Relaxed surfaces of ZnHfN2 (Pna21)

Miller indices refer to the conventional cell with roughly a = 5.9 Å, b = 6.8 Å, c = 5.5 Å. A slab's termination, or an adsorbate's site, needn't be the most stable one. Unless it was free, the lattice is the bulk crystal's, which may come from another functional.

A (011) slab (24 Hf, 48 N and 24 Zn atoms), relaxed in r2SCAN with the first 36 atoms held:
96
Lattice="8.598 0 0 0 11.9371 0 0 0 27.5086" pbc="T T F"
Zn 7.069 3.484 11.67
Zn 2.77 5.468 11.67
Zn 7.069 9.453 11.67
Zn 2.77 11.437 11.67
N 4.497 0.478 12.257
N 0.198 2.507 12.257
N 4.497 6.446 12.257
N 0.198 8.475 12.257
Zn 8.407 0.5 12.713
Zn 4.108 2.484 12.713
Zn 8.407 6.469 12.713
Zn 4.108 8.453 12.713
N 5.817 3.442 13.293
N 1.518 5.511 13.293
N 5.817 9.41 13.293
N 1.518 11.48 13.293
Hf 1.159 3.543 13.752
Hf 5.458 5.41 13.752
Hf 1.159 9.512 13.752
Hf 5.458 11.378 13.752
N 7.137 0.457 14.323
N 2.838 2.527 14.323
N 7.137 6.426 14.323
N 2.838 8.495 14.323
Hf 2.481 0.559 14.783
Hf 6.78 2.426 14.783
Hf 2.481 6.527 14.783
Hf 6.78 8.394 14.783
N 8.464 3.462 15.351
N 4.165 5.491 15.351
N 8.464 9.431 15.351
N 4.165 11.459 15.351
Zn 3.817 3.484 15.839
Zn 8.116 5.468 15.839
Zn 3.817 9.453 15.839
Zn 8.116 11.437 15.839
Zn 1.76 3.158 7.809
Zn 1.76 9.127 7.809
N 3.422 2.517 8.056
N 3.422 8.485 8.056
N 7.375 0.528 8.778
Zn 3.227 0.758 8.777
Zn 7.377 2.398 8.812
N 7.375 6.496 8.778
Zn 3.227 6.726 8.777
Zn 7.377 8.367 8.812
N 0.363 3.485 8.97
N 0.363 9.453 8.97
N 4.551 5.498 9.266
N 4.551 11.467 9.266
Hf 4.291 3.57 9.579
Hf 4.291 9.538 9.579
Hf 0.037 5.422 9.731
Hf 0.037 11.39 9.731
N 1.758 0.501 10.181
N 5.977 2.643 10.215
N 1.758 6.469 10.181
N 5.977 8.612 10.215
Hf 5.866 0.546 10.392
Hf 5.866 6.515 10.392
Hf 1.362 2.439 10.582
Hf 1.362 8.408 10.582
N 3 3.439 11.249
N 3 9.407 11.249
N 7.399 5.426 11.378
N 7.399 11.394 11.378
N 5.561 2.59 16.364
N 5.561 8.559 16.364
N 1.273 0.349 16.595
N 1.273 6.318 16.595
Zn 5.453 0.574 16.66
Zn 5.453 6.543 16.66
Zn 0.845 2.953 16.95
Zn 0.845 8.921 16.95
N 2.607 3.435 17.607
N 2.607 9.404 17.607
N 6.958 5.395 17.757
N 6.958 11.364 17.757
Hf 2.819 5.514 17.867
Hf 2.819 11.482 17.867
Hf 6.437 3.381 18.029
Hf 6.437 9.349 18.029
N 4.395 0.855 18.342
N 4.395 6.823 18.342
Hf 0.078 0.604 18.369
N 8.17 2.471 18.441
Hf 0.078 6.573 18.369
N 8.17 8.44 18.441
Hf 3.332 2.339 19.132
Hf 3.332 8.307 19.132
N 1.869 0.519 19.343
Zn 5.37 5.498 19.291
N 1.869 6.488 19.343
Zn 5.37 11.467 19.291
N 4.914 3.657 19.467
N 4.914 9.625 19.467
